Relaxed structures from a DFT study of Ru substituting for Si at the Σ11 (113)[1-10] symmetric tilt grain boundary in fluorite CoSi2

They can include metastable forms and reference structures, such as a clean host or a free molecule. Learned potentials proposed many of the starting structures, and made any amorphous part.

A periodic cell (Co32RuSi63), relaxed in r2SCAN:
96
Lattice="10.6311 0 0 0 10.6311 0 0 0 10.6311" pbc="T T T"
Co 2.657 2.65 0
Co 5.312 5.3 0.001
Co 7.963 7.974 0.001
Si 1.322 1.323 1.327
Si 3.96 1.325 1.327
Ru 6.638 1.327 1.327
Si 9.314 1.323 1.324
Si 1.321 3.986 1.327
Si 3.962 3.997 1.335
Si 6.639 4.003 1.328
Si 9.312 3.998 1.316
Si 1.324 6.636 1.324
Si 3.976 6.641 1.328
Si 6.637 6.636 1.324
Si 9.299 6.642 1.328
Si 1.322 9.295 1.326
Si 3.964 9.279 1.316
Si 6.637 9.278 1.326
Si 9.314 9.278 1.333
Co 10.615 2.648 2.651
Co 5.304 2.657 2.659
Co 2.644 5.315 2.659
Co 7.963 5.305 2.652
Co 0 7.963 2.658
Co 5.312 7.975 2.652
Co 2.658 10.629 2.651
Co 7.967 10.624 2.656
Si 1.321 1.325 3.987
Si 3.962 1.33 4.001
Si 6.636 1.324 4.005
Si 9.311 1.314 3.999
Si 1.322 3.975 3.979
Si 3.979 3.984 3.986
Si 6.629 3.998 4.001
Si 9.294 3.982 3.985
Si 1.321 6.642 3.992
Si 3.982 6.636 3.979
Si 6.637 6.642 3.989
Si 9.294 6.639 3.981
Si 1.322 9.299 3.98
Si 3.979 9.299 3.985
Si 6.646 9.278 4.001
Si 9.293 9.299 3.984
Co 7.963 2.649 5.305
Co 2.644 2.655 5.317
Co 5.305 5.316 5.317
Co 10.623 5.308 5.311
Co 2.653 7.97 5.311
Co 7.968 7.964 5.319
Co 5.31 10.63 5.307
Co 10.627 10.622 5.315
Si 1.322 1.317 6.638
Si 3.976 1.327 6.644
Si 6.64 1.322 6.64
Si 9.297 1.325 6.642
Si 1.322 3.989 6.642
Si 3.983 3.976 6.638
Si 6.636 3.987 6.642
Si 9.293 3.976 6.641
Si 1.322 6.639 6.64
Si 3.974 6.641 6.643
Si 6.638 6.636 6.641
Si 9.301 6.642 6.641
Si 1.322 9.295 6.643
Si 3.984 9.297 6.641
Si 6.636 9.296 6.643
Si 9.293 9.297 6.639
Co 0 2.655 7.963
Co 5.312 2.651 7.976
Co 2.652 5.308 7.971
Co 7.971 5.315 7.964
Co 5.304 7.962 7.966
Co 10.623 7.97 7.972
Co 2.647 10.623 7.966
Co 7.964 10.627 7.977
Si 1.323 1.326 9.296
Si 3.965 1.314 9.282
Si 6.638 1.325 9.279
Si 9.314 1.33 9.28
Si 1.321 3.977 9.301
Si 3.98 3.982 9.3
Si 6.648 3.996 9.28
Si 9.296 3.983 9.298
Si 1.323 6.641 9.294
Si 3.984 6.637 9.302
Si 6.637 6.641 9.297
Si 9.293 6.636 9.3
Si 1.325 9.296 9.301
Si 3.982 9.3 9.301
Si 6.629 9.279 9.282
Si 9.295 9.298 9.3
Co 7.972 2.657 10.623
Co 10.629 5.316 10.625
Co 2.648 7.962 10.625
Co 5.309 10.625 10.627
Co 10.62 10.629 10.63

A periodic cell (Co32RuSi63), relaxed in r2SCAN:
96
Lattice="10.6311 0 0 0 10.6311 0 0 0 10.6311" pbc="T T T"
Co 5.367 0.03 0.047
Co 7.952 2.619 0.042
Co 2.679 2.652 0.009
Co 0.002 5.304 0.003
Co 5.329 5.304 0.009
Co 2.676 7.978 0.004
Si 1.338 1.327 1.333
Si 9.357 1.348 1.314
Si 1.332 3.99 1.331
Si 9.321 3.983 1.333
Si 6.654 6.643 1.332
Si 1.32 6.658 1.337
Si 3.991 6.651 1.332
Si 9.314 6.651 1.325
Si 1.33 9.299 1.327
Si 3.998 9.29 1.334
Si 6.636 9.253 1.316
Si 9.278 9.331 1.31
Si 3.959 1.248 1.418
Si 6.736 4.022 1.415
Si 3.917 4.063 1.408
Co 7.856 0.122 2.535
Co 5.361 2.622 2.632
Co 10.597 8.014 2.649
Co 0.024 2.665 2.663
Co 2.644 5.335 2.692
Co 8.008 5.339 2.687
Co 5.316 7.955 2.663
Co 2.644 10.605 2.687
Si 9.23 9.384 3.911
Si 1.332 1.338 3.995
Si 4 1.325 3.999
Si 6.633 1.348 4.037
Si 9.273 1.348 3.95
Si 1.333 3.986 4.004
Si 4.019 3.963 3.978
Si 6.656 3.982 3.999
Si 9.321 3.986 4.003
Si 3.99 6.646 4.004
Si 1.305 6.676 3.982
Si 6.645 6.652 3.995
Si 9.318 6.671 3.997
Si 1.306 9.294 3.994
Si 3.994 9.291 4.003
Si 6.632 9.332 3.954
Co 10.595 0.013 5.276
Co 2.676 2.656 5.315
Co 7.984 2.665 5.335
Co 0.004 5.327 5.315
Co 5.325 5.305 5.314
Co 2.651 7.978 5.314
Co 7.97 8.015 5.277
Co 5.316 10.628 5.334
Si 1.321 1.317 6.629
Si 3.993 1.332 6.643
Si 6.655 1.326 6.646
Si 9.313 1.338 6.645
Si 1.327 3.985 6.639
Si 3.999 3.982 6.636
Si 6.649 3.989 6.644
Si 9.328 3.985 6.642
Si 1.323 6.657 6.633
Si 3.997 6.657 6.638
Si 6.661 6.658 6.63
Si 9.3 6.676 6.619
Si 1.308 9.314 6.62
Si 3.992 9.285 6.641
Si 6.646 9.301 6.643
Si 9.316 9.294 6.615
Co 0.005 2.656 7.987
Co 5.329 2.651 7.989
Co 2.643 5.338 7.954
Co 8.013 5.333 7.956
Co 0.004 7.979 7.962
Co 5.324 7.978 7.987
Co 2.649 10.599 7.958
Co 8.008 10.604 7.955
Si 3.919 1.253 9.23
Si 3.919 4.064 9.23
Si 6.729 4.062 9.228
Si 6.737 1.247 9.269
Si 1.332 1.332 9.304
Si 9.322 1.323 9.309
Si 1.327 3.982 9.307
Si 9.296 3.96 9.332
Si 9.327 6.646 9.297
Si 1.327 6.657 9.309
Si 3.997 6.653 9.307
Si 6.65 6.651 9.303
Si 1.333 9.284 9.3
Si 4.024 9.318 9.335
Si 6.656 9.29 9.308
Si 9.323 9.291 9.306
Ru 5.292 2.69 10.602
Co 7.984 7.955 10.625
Co 0.026 10.628 10.628

A periodic cell (Co60RuSi119), relaxed in r2SCAN with the first 26 atoms held:
180
Lattice="9.3966 6.233 0 -5.638 6.233 0 0 0 24.167" pbc="T T T"
Si -1.751 3.025 0.036
Si 1.753 2.995 0.038
Si 3.632 9.229 0.038
Si 0.128 9.258 0.036
Si -3.774 4.719 1.103
Si 3.744 4.719 1.103
Si 0.012 4.784 1.135
Si 1.891 11.017 1.135
Si -1.89 6.442 1.382
Si 5.627 6.442 1.382
Si 0.009 0.153 1.489
Si 1.889 6.386 1.489
Si 1.903 6.186 22.574
Si 3.783 12.419 22.574
Si -1.891 6.326 22.694
Si 5.626 6.326 22.694
Co -0.003 2.228 22.853
Co 1.876 8.461 22.853
Si -3.765 4.527 23.04
Si 3.752 4.527 23.04
Si -0.001 4.692 23.037
Si 1.878 10.925 23.037
Co -3.831 6.83 24.094
Co 3.687 6.83 24.094
Co 0.06 6.886 24.142
Co 7.578 6.886 24.142
Co -1.873 4.109 2.032
Co 5.644 4.112 2.036
Co 1.87 4.046 2.057
Co 3.749 10.279 2.058
Si 1.881 1.767 2.291
Si 0 8.034 2.287
Si 3.764 8 2.293
Si 7.516 8.032 2.289
Si -0.014 3.493 3.295
Si 3.767 3.497 3.287
Si 1.866 9.727 3.301
Si 5.648 9.722 3.279
Co -0.004 1.213 3.487
Co -1.876 7.446 3.453
Co 1.878 7.447 3.485
Co 5.645 7.439 3.459
Si -1.879 5.201 4.053
Si 1.881 5.191 4.054
Si 5.639 5.194 4.069
Si 3.755 11.424 4.055
Si -3.752 6.883 4.733
Si -0.008 6.891 4.74
Si 3.764 6.881 4.728
Si 7.512 6.891 4.754
Co -3.755 4.63 5.253
Co -0.004 4.639 5.263
Co 3.759 4.632 5.275
Co 1.876 10.866 5.281
Si -0.008 2.331 5.561
Si -1.875 8.556 5.553
Si 1.878 8.558 5.563
Si 5.644 8.555 5.554
Si 1.867 4.068 6.449
Si 3.771 10.283 6.439
Si 5.634 4.05 6.481
Si -1.882 4.063 6.45
Co 1.88 1.756 6.733
Co 3.763 7.965 6.739
Co -0.003 7.987 6.754
Co 7.514 7.992 6.782
Si -3.749 5.746 7.247
Si -0.01 5.744 7.256
Si 3.74 5.731 7.274
Si 7.527 5.74 7.261
Si 0.012 1.202 7.963
Si -1.88 7.437 7.986
Si 1.869 7.428 7.977
Si 5.634 7.424 7.972
Co -1.879 5.199 8.511
Co 1.819 5.191 8.534
Co 5.632 5.186 8.543
Co 3.803 11.418 8.511
Si 1.879 2.872 8.691
Si 3.781 9.094 8.684
Si -1.884 2.915 8.753
Si -0.007 9.027 8.79
Si 3.721 4.65 9.64
Si 1.903 10.845 9.581
Si -0.1 4.646 9.734
Si -3.642 4.654 9.759
Co 0.029 2.345 10.009
Co -1.964 8.575 9.979
Co 1.969 8.587 9.96
Co 5.618 8.554 10.026
Si -0.017 0.069 10.506
Si -1.8 6.253 10.62
Si 5.666 6.272 10.559
Si 1.708 6.374 10.559
Co 1.844 4.06 10.814
Co 3.791 10.271 10.798
Si 1.893 1.576 10.963
Ru 5.648 3.898 10.962
Si 3.738 7.783 10.955
Si 7.53 7.955 10.967
Si 0.112 3.246 12.138
Si 3.638 3.256 12.133
Co -3.826 5.604 12.083
Co 0.055 5.645 12.059
Co 3.72 5.616 12.121
Co 7.579 5.675 12.065
Si 2.013 9.515 12.137
Si 5.514 9.463 12.139
Si 0.018 7.969 12.747
Si 1.869 1.456 13.226
Si 3.756 7.693 13.225
Si 7.527 7.77 13.202
Si -1.831 6.075 13.448
Si 5.648 6.047 13.509
Si 1.833 6.127 13.549
Si 3.748 12.332 13.582
Co -1.858 8.359 14.067
Co 1.869 8.417 14.088
Co 5.629 8.392 14.135
Co 0.013 2.204 14.15
Si -0.007 4.509 14.346
Si -3.745 4.476 14.364
Si 3.739 4.458 14.374
Si 1.893 10.706 14.391
Si -0.008 8.949 15.285
Si -1.884 2.77 15.364
Si 1.914 2.759 15.358
Si 3.749 8.989 15.366
Co -1.879 5.05 15.536
Co 5.637 5.019 15.543
Co 1.875 5.032 15.561
Co 3.766 11.263 15.578
Si 0.007 1.054 16.136
Si -1.865 7.29 16.105
Si 1.863 7.287 16.094
Si 5.633 7.273 16.133
Si -3.749 5.59 16.826
Si -0.003 5.6 16.796
Si 3.761 5.581 16.816
Si 7.512 5.595 16.805
Co 1.894 1.615 17.334
Co 3.748 7.836 17.332
Co 7.515 7.849 17.334
Co 0 7.852 17.324
Si -1.884 3.928 17.629
Si 1.882 3.921 17.631
Si 5.633 3.913 17.615
Si 3.766 10.145 17.64
Si 0.005 2.189 18.508
Si -1.871 8.417 18.519
Si 1.875 8.422 18.506
Si 5.633 8.413 18.518
Co -3.756 4.48 18.849
Co 0 4.501 18.804
Co 3.76 4.481 18.843
Co 1.879 10.73 18.807
Si -3.762 6.739 19.327
Si 0.008 6.744 19.321
Si 3.748 6.738 19.33
Si 7.524 6.741 19.33
Si 5.644 5.049 20.031
Si -1.872 5.052 20.039
Si 1.875 5.051 20.032
Si 3.755 11.285 20.033
Co 0.003 1.07 20.586
Co -1.875 7.29 20.585
Co 1.877 7.302 20.587
Co 5.639 7.288 20.586
Si 3.765 3.349 20.82
Si -0.007 3.387 20.755
Si 1.872 9.617 20.757
Si 5.644 9.579 20.823
Si 1.952 1.624 21.761
Si -0.08 7.879 21.781
Si 3.829 7.857 21.761
Si 7.439 7.878 21.778
Co 1.85 3.908 22.08
Co -1.854 3.959 22.095
Co 5.663 3.961 22.095
Co 3.729 10.142 22.08

A periodic cell (Co60RuSi119), relaxed in r2SCAN with the first 26 atoms held:
180
Lattice="9.3966 6.233 0 -5.638 6.233 0 0 0 24.167" pbc="T T T"
Si -1.751 3.025 0.036
Si 1.753 2.995 0.038
Si 3.632 9.229 0.038
Si 0.128 9.258 0.036
Si -3.774 4.719 1.103
Si 3.744 4.719 1.103
Si 0.012 4.784 1.135
Si 1.891 11.017 1.135
Si -1.89 6.442 1.382
Si 5.627 6.442 1.382
Si 0.009 0.153 1.489
Si 1.889 6.386 1.489
Si 1.903 6.186 22.574
Si 3.783 12.419 22.574
Si -1.891 6.326 22.694
Si 5.626 6.326 22.694
Co -0.003 2.228 22.853
Co 1.876 8.461 22.853
Si -3.765 4.527 23.04
Si 3.752 4.527 23.04
Si -0.001 4.692 23.037
Si 1.878 10.925 23.037
Co -3.831 6.83 24.094
Co 3.687 6.83 24.094
Co 0.06 6.886 24.142
Co 7.578 6.886 24.142
Co -1.873 4.109 2.033
Co 5.644 4.109 2.033
Co 1.869 4.045 2.056
Co 3.749 10.278 2.056
Si 1.883 1.766 2.292
Si -0.001 8.032 2.289
Si 3.76 7.999 2.292
Si 7.516 8.031 2.288
Si -0.013 3.492 3.296
Si 3.767 3.49 3.28
Si 1.866 9.722 3.293
Si 5.648 9.721 3.278
Co -0.003 1.213 3.486
Co -1.874 7.441 3.457
Co 1.875 7.444 3.486
Co 5.642 7.44 3.455
Si -1.876 5.198 4.057
Si 1.877 5.188 4.053
Si 5.637 5.194 4.063
Si 3.758 11.424 4.052
Si -3.752 6.879 4.73
Si 3.763 6.876 4.725
Si 7.51 6.889 4.748
Si -0.006 6.89 4.752
Co -3.756 4.626 5.255
Co -0.002 4.635 5.27
Co 3.757 4.626 5.261
Co 1.877 10.865 5.264
Si -0.004 2.325 5.558
Si -1.872 8.553 5.553
Si 1.872 8.559 5.561
Si 5.64 8.551 5.552
Si -1.882 4.062 6.449
Si 1.876 4.057 6.443
Si 3.76 10.281 6.43
Si 5.635 4.045 6.457
Co 1.884 1.746 6.734
Co 3.753 7.968 6.731
Co -0.001 7.993 6.772
Co 7.514 7.993 6.77
Si -3.764 5.735 7.253
Si 0.008 5.735 7.266
Si 3.742 5.726 7.262
Si 7.523 5.735 7.254
Si 0.004 1.19 7.954
Si -1.873 7.423 7.968
Si 1.87 7.412 7.967
Si 5.629 7.417 7.963
Co -1.879 5.193 8.513
Co 1.867 5.169 8.528
Co 5.634 5.168 8.5
Co 3.759 11.404 8.499
Si 1.903 2.848 8.688
Si -1.883 2.907 8.74
Si 3.75 9.085 8.675
Si -0.005 9.078 8.822
Si 1.812 10.824 9.648
Si -3.674 4.628 9.715
Si -0.077 4.64 9.712
Si 3.829 4.585 9.679
Co 0.029 2.34 9.995
Co -1.89 8.474 10.032
Co 1.906 8.52 10.007
Co 5.61 8.547 9.997
Si -0.039 0.055 10.485
Si -1.837 6.171 10.645
Si 5.656 6.175 10.555
Si 1.811 6.298 10.563
Co 1.897 4.002 10.767
Co 3.748 10.242 10.756
Si 1.874 1.528 10.937
Si 3.771 7.763 10.93
Si 7.514 7.958 10.947
Si 0.012 8.071 11.341
Co 7.565 5.688 11.944
Co -3.843 5.6 12.048
Co 0.062 5.637 11.981
Co 3.737 5.626 12.012
Si 0.129 3.244 12.113
Si 3.593 3.208 12.086
Si 2.066 9.459 12.087
Si 5.504 9.466 12.106
Ru 5.656 3.804 13.147
Si 1.888 1.473 13.211
Si 3.728 7.707 13.206
Si 7.546 7.777 13.179
Si -1.799 6.116 13.45
Si 1.787 6.17 13.545
Si 5.653 6.161 13.498
Si 3.745 12.337 13.563
Co 0.021 2.199 14.134
Co -1.903 8.427 14.115
Co 5.63 8.397 14.109
Co 1.918 8.456 14.145
Si -3.726 4.493 14.327
Si -0.013 4.503 14.319
Si 3.658 4.533 14.399
Si 1.952 10.721 14.493
Si -1.88 2.776 15.349
Si -0.006 8.91 15.333
Si 1.897 2.76 15.366
Si 3.775 8.99 15.37
Co 5.627 5.05 15.54
Co -1.872 5.053 15.52
Co 1.836 5.043 15.564
Co 3.802 11.276 15.578
Si 0.011 1.063 16.131
Si -1.872 7.293 16.104
Si 1.865 7.289 16.106
Si 5.637 7.286 16.135
Si -3.73 5.598 16.828
Si -0.019 5.604 16.807
Si 3.754 5.59 16.823
Si 7.514 5.608 16.817
Co 1.891 1.617 17.337
Co 3.755 7.84 17.332
Co 7.517 7.856 17.326
Co -0.001 7.843 17.353
Si -1.881 3.932 17.626
Si 1.874 3.924 17.633
Si 5.631 3.915 17.615
Si 3.775 10.149 17.642
Si 0.005 2.194 18.509
Si -1.875 8.42 18.526
Si 1.881 8.424 18.513
Si 5.638 8.42 18.52
Co -3.753 4.485 18.849
Co -0.001 4.506 18.811
Co 3.76 4.484 18.84
Co 1.88 10.734 18.802
Si -3.763 6.743 19.33
Si 0.006 6.741 19.342
Si 3.75 6.742 19.333
Si 7.527 6.746 19.327
Si -1.873 5.054 20.043
Si 1.877 5.053 20.035
Si 5.644 5.051 20.033
Si 3.755 11.288 20.033
Co 0.002 1.071 20.587
Co -1.878 7.293 20.591
Co 1.878 7.303 20.59
Co 5.642 7.29 20.584
Si -0.008 3.387 20.757
Si 3.764 3.352 20.82
Si 1.871 9.621 20.756
Si 5.645 9.581 20.823
Si 1.951 1.625 21.766
Si -0.08 7.88 21.784
Si 3.831 7.857 21.761
Si 7.439 7.878 21.781
Co 1.849 3.909 22.08
Co -1.854 3.96 22.097
Co 5.663 3.961 22.095
Co 3.729 10.142 22.079

A periodic cell (Co60RuSi119), relaxed in r2SCAN with the first 26 atoms held:
180
Lattice="9.3966 6.233 0 -5.638 6.233 0 0 0 24.167" pbc="T T T"
Si -1.751 3.025 0.036
Si 1.753 2.995 0.038
Si 3.632 9.229 0.038
Si 0.128 9.258 0.036
Si -3.774 4.719 1.103
Si 3.744 4.719 1.103
Si 0.012 4.784 1.135
Si 1.891 11.017 1.135
Si -1.89 6.442 1.382
Si 5.627 6.442 1.382
Si 0.009 0.153 1.489
Si 1.889 6.386 1.489
Si 1.903 6.186 22.574
Si 3.783 12.419 22.574
Si -1.891 6.326 22.694
Si 5.626 6.326 22.694
Co -0.003 2.228 22.853
Co 1.876 8.461 22.853
Si -3.765 4.527 23.04
Si 3.752 4.527 23.04
Si -0.001 4.692 23.037
Si 1.878 10.925 23.037
Co -3.831 6.83 24.094
Co 3.687 6.83 24.094
Co 0.06 6.886 24.142
Co 7.578 6.886 24.142
Co -1.873 4.107 2.032
Co 5.645 4.109 2.033
Co 1.87 4.045 2.055
Co 3.749 10.276 2.056
Si 1.881 1.764 2.29
Si -0.001 8.031 2.289
Si 3.762 7.997 2.294
Si 7.517 8.03 2.289
Si -0.011 3.487 3.293
Si 3.768 3.484 3.276
Si 1.867 9.721 3.296
Si 5.648 9.719 3.28
Co -0.003 1.209 3.486
Co -1.876 7.436 3.454
Co 1.874 7.442 3.488
Co 5.645 7.437 3.458
Si -1.879 5.191 4.058
Si 1.876 5.184 4.056
Si 5.643 5.194 4.06
Si 3.757 11.418 4.052
Si -3.753 6.868 4.72
Si 3.763 6.872 4.725
Si -0.008 6.883 4.751
Si 7.514 6.884 4.754
Co -3.758 4.619 5.259
Co -0.006 4.627 5.269
Co 3.762 4.619 5.253
Co 1.88 10.861 5.273
Si -1.875 8.545 5.549
Si -0.004 2.32 5.558
Si 5.649 8.545 5.554
Si 1.87 8.552 5.562
Si 1.88 4.032 6.434
Si 5.636 4.05 6.447
Si 3.761 10.284 6.444
Si -1.884 4.051 6.453
Co 1.881 1.728 6.72
Co 3.759 7.97 6.73
Co -0.012 7.982 6.777
Co 7.526 7.984 6.78
Si 3.75 5.723 7.246
Si -3.76 5.719 7.261
Si 0.005 5.725 7.262
Si 7.531 5.726 7.274
Si 0.02 1.174 7.977
Si -1.899 7.406 7.979
Si 1.881 7.402 7.95
Si 5.633 7.409 7.956
Co 1.882 5.143 8.498
Co -1.882 5.172 8.524
Co 5.631 5.166 8.512
Co 3.776 11.401 8.534
Si 1.882 2.796 8.695
Si -0.029 9.109 8.748
Si 3.765 9.081 8.678
Si -1.865 2.882 8.754
Si -3.675 4.596 9.725
Si -0.083 4.607 9.691
Si 3.835 4.559 9.679
Si 1.814 10.855 9.688
Co 0.058 2.295 10.034
Co 5.618 8.506 10.007
Co 1.894 8.552 9.99
Co -1.948 8.468 10.059
Si 1.87 6.268 10.474
Si 0.073 0.065 10.553
Si 5.636 6.136 10.604
Si -1.932 6.171 10.639
Co 1.881 3.976 10.693
Co 3.752 10.227 10.765
Si 3.756 7.783 10.949
Si 0.001 7.873 10.924
Si 7.522 7.865 10.919
Si 1.879 1.681 11.519
Co -3.835 5.59 12.024
Co 0.033 5.643 11.985
Co 3.74 5.588 12.01
Co 7.579 5.655 12.008
Si 3.905 3.244 12.058
Si -0.168 3.278 12.05
Si 5.535 9.446 12.104
Si 1.991 9.492 12.107
Ru 1.874 3.836 13.235
Si 3.759 7.713 13.212
Si -0.017 7.776 13.178
Si 7.54 7.773 13.176
Si -1.975 6.142 13.449
Si 5.656 6.053 13.465
Si -5.565 6.19 13.548
Si 1.864 6.198 13.594
Co -0.026 2.251 14.124
Co -1.869 8.428 14.112
Co 5.641 8.381 14.107
Co 1.879 8.452 14.123
Si -3.772 4.483 14.312
Si 1.916 10.765 14.328
Si -0.117 4.558 14.411
Si 3.842 4.476 14.48
Si -1.892 2.776 15.349
Si 1.88 2.678 15.371
Si -0.009 8.999 15.358
Si 3.773 9.014 15.358
Co -1.937 5.071 15.534
Co 5.679 5.062 15.549
Co 3.777 11.291 15.544
Co 1.873 5.053 15.58
Si 0.006 1.073 16.093
Si -1.894 7.304 16.112
Si 1.88 7.299 16.137
Si 5.644 7.304 16.137
Si -3.769 5.602 16.839
Si -0.017 5.617 16.809
Si 3.765 5.607 16.838
Si 7.538 5.618 16.809
Co -0.007 7.863 17.326
Co 3.761 7.861 17.336
Co 7.526 7.871 17.323
Co 1.876 1.614 17.364
Si -1.898 3.943 17.625
Si 1.88 3.919 17.632
Si 5.644 3.938 17.633
Si 3.767 10.167 17.628
Si -0.002 2.201 18.519
Si -1.878 8.426 18.527
Si 1.876 8.432 18.512
Si 5.646 8.428 18.522
Co -0.006 4.511 18.803
Co 3.761 4.492 18.844
Co 1.885 10.742 18.808
Co -3.759 4.493 18.854
Si -3.77 6.742 19.347
Si 3.752 6.75 19.332
Si 0.005 6.754 19.328
Si 7.527 6.754 19.321
Si -1.873 5.058 20.044
Si 1.872 5.057 20.032
Si 5.647 5.059 20.038
Si 3.752 11.291 20.043
Co -0.002 1.075 20.591
Co -1.879 7.295 20.589
Co 1.879 7.306 20.588
Co 5.643 7.294 20.586
Si -0.008 3.393 20.756
Si 3.764 3.355 20.821
Si 1.874 9.624 20.758
Si 5.643 9.585 20.823
Si 1.951 1.626 21.769
Si -0.079 7.881 21.78
Si 3.831 7.857 21.762
Si 7.437 7.88 21.783
Co 1.849 3.911 22.079
Co -1.854 3.96 22.096
Co 5.664 3.962 22.094
Co 3.729 10.141 22.083

A periodic cell (Co60RuSi119), relaxed in r2SCAN with the first 26 atoms held:
180
Lattice="9.3966 6.233 0 -5.638 6.233 0 0 0 24.167" pbc="T T T"
Si -1.751 3.025 0.036
Si 1.753 2.995 0.038
Si 3.632 9.229 0.038
Si 0.128 9.258 0.036
Si -3.774 4.719 1.103
Si 3.744 4.719 1.103
Si 0.012 4.784 1.135
Si 1.891 11.017 1.135
Si -1.89 6.442 1.382
Si 5.627 6.442 1.382
Si 0.009 0.153 1.489
Si 1.889 6.386 1.489
Si 1.903 6.186 22.574
Si 3.783 12.419 22.574
Si -1.891 6.326 22.694
Si 5.626 6.326 22.694
Co -0.003 2.228 22.853
Co 1.876 8.461 22.853
Si -3.765 4.527 23.04
Si 3.752 4.527 23.04
Si -0.001 4.692 23.037
Si 1.878 10.925 23.037
Co -3.831 6.83 24.094
Co 3.687 6.83 24.094
Co 0.06 6.886 24.142
Co 7.578 6.886 24.142
Co -1.873 4.113 2.032
Co 5.644 4.114 2.034
Co 1.871 4.05 2.056
Co 3.747 10.283 2.057
Si 1.884 1.77 2.284
Si -0.001 8.035 2.281
Si 3.761 8.004 2.285
Si 7.516 8.036 2.283
Si -0.011 3.5 3.29
Si 3.769 3.506 3.284
Si 1.865 9.741 3.299
Si 5.646 9.731 3.275
Co 5.641 7.448 3.449
Co -0.001 1.221 3.476
Co -1.874 7.455 3.451
Co 1.877 7.458 3.479
Si -1.878 5.211 4.05
Si 1.882 5.206 4.047
Si 3.752 11.435 4.049
Si 5.638 5.208 4.056
Si -3.751 6.895 4.72
Si -0.006 6.909 4.746
Si 3.762 6.893 4.716
Si 7.513 6.905 4.736
Co -3.758 4.643 5.246
Co 3.762 4.648 5.268
Co 0.001 4.657 5.254
Co 1.87 10.891 5.279
Si 0.002 2.347 5.544
Si -1.878 8.571 5.543
Si 1.874 8.58 5.545
Si 5.64 8.571 5.54
Si -1.877 4.078 6.431
Si 1.875 4.074 6.432
Si 3.759 10.307 6.429
Si 5.634 4.117 6.476
Co 1.878 1.763 6.725
Co 3.751 7.991 6.711
Co 7.525 8.014 6.741
Co 0 8.04 6.757
Si -3.761 5.752 7.24
Si 0.005 5.771 7.236
Si 3.753 5.755 7.267
Si 7.517 5.768 7.274
Si 0.006 1.207 7.936
Si 1.882 7.44 7.945
Si 5.635 7.469 7.926
Si -1.886 7.456 7.95
Co -1.874 5.218 8.486
Co 1.857 5.186 8.503
Co 5.632 5.227 8.549
Co 3.773 11.432 8.507
Si -1.866 2.916 8.724
Si 1.882 2.87 8.683
Si 0.005 9.127 8.72
Si 3.739 9.118 8.663
Si -3.672 4.622 9.672
Si -0.091 4.598 9.667
Si 3.764 4.731 9.735
Si 1.871 11.006 9.745
Co 5.62 8.61 9.908
Co 0.005 2.305 9.996
Co -1.913 8.521 10.011
Co 1.937 8.549 10.001
Si -0.003 0.045 10.53
Si 1.89 6.278 10.507
Si -1.901 6.14 10.61
Co 1.824 4 10.773
Si 3.88 7.65 10.846
Co 3.803 10.23 10.766
Si -0.002 7.743 10.868
Si 7.433 7.79 10.857
Si 1.874 1.579 10.97
Ru 5.644 3.897 10.963
Si 0.051 3.229 12.105
Co -3.8 5.566 12.064
Co 3.601 5.556 12.132
Co 7.68 5.589 12.106
Co 0.033 5.676 12.051
Si 5.526 9.376 12.083
Si 3.596 3.235 12.168
Si 2.084 9.467 12.157
Si 7.512 7.713 13.134
Si 1.852 1.436 13.225
Si 3.774 7.646 13.167
Si 0.012 7.834 13.166
Si 5.651 5.912 13.366
Si -1.879 6.035 13.49
Si 1.852 6.091 13.599
Si 3.763 12.309 13.597
Co -0.015 2.189 14.123
Co -1.901 8.343 14.132
Co 5.635 8.333 14.102
Co 1.911 8.385 14.14
Si -3.751 4.41 14.352
Si 3.726 4.436 14.409
Si -0.013 4.472 14.367
Si 1.908 10.683 14.396
Si -1.9 2.723 15.347
Si 1.873 2.741 15.376
Si -0.004 8.966 15.359
Si 3.784 8.954 15.365
Co -1.891 5.008 15.545
Co 5.637 5.011 15.523
Co 1.856 5.012 15.593
Co 3.787 11.238 15.586
Si -0.002 1.032 16.122
Si -1.884 7.256 16.145
Si 1.88 7.264 16.139
Si 5.636 7.257 16.126
Si -3.748 5.568 16.839
Si -0.02 5.583 16.814
Si 3.765 5.564 16.821
Si 7.515 5.574 16.796
Co 1.875 1.594 17.346
Co -0.004 7.838 17.338
Co 3.764 7.818 17.349
Co 7.514 7.825 17.332
Si -1.887 3.898 17.633
Si 5.633 3.913 17.629
Si 3.77 10.124 17.643
Si 1.877 3.899 17.651
Si -0.006 2.177 18.514
Si -1.881 8.405 18.525
Si 1.88 8.41 18.512
Si 5.643 8.402 18.524
Co -0.007 4.487 18.817
Co 3.759 4.47 18.849
Co 1.881 10.719 18.806
Co -3.754 4.465 18.859
Si -3.768 6.725 19.338
Si 0.007 6.731 19.335
Si 3.752 6.725 19.342
Si 7.524 6.729 19.333
Si -1.875 5.045 20.044
Si 1.872 5.044 20.036
Si 5.646 5.042 20.035
Si 3.755 11.276 20.034
Co -0.002 1.062 20.591
Co -1.878 7.285 20.589
Co 1.879 7.296 20.591
Co 5.641 7.281 20.59
Si 3.764 3.342 20.826
Si -0.009 3.377 20.763
Si 1.872 9.612 20.759
Si 5.645 9.57 20.831
Si 1.95 1.621 21.763
Si -0.079 7.876 21.781
Si 3.83 7.854 21.763
Si 7.439 7.874 21.782
Co 1.85 3.906 22.082
Co -1.855 3.956 22.1
Co 5.663 3.958 22.096
Co 3.729 10.14 22.082
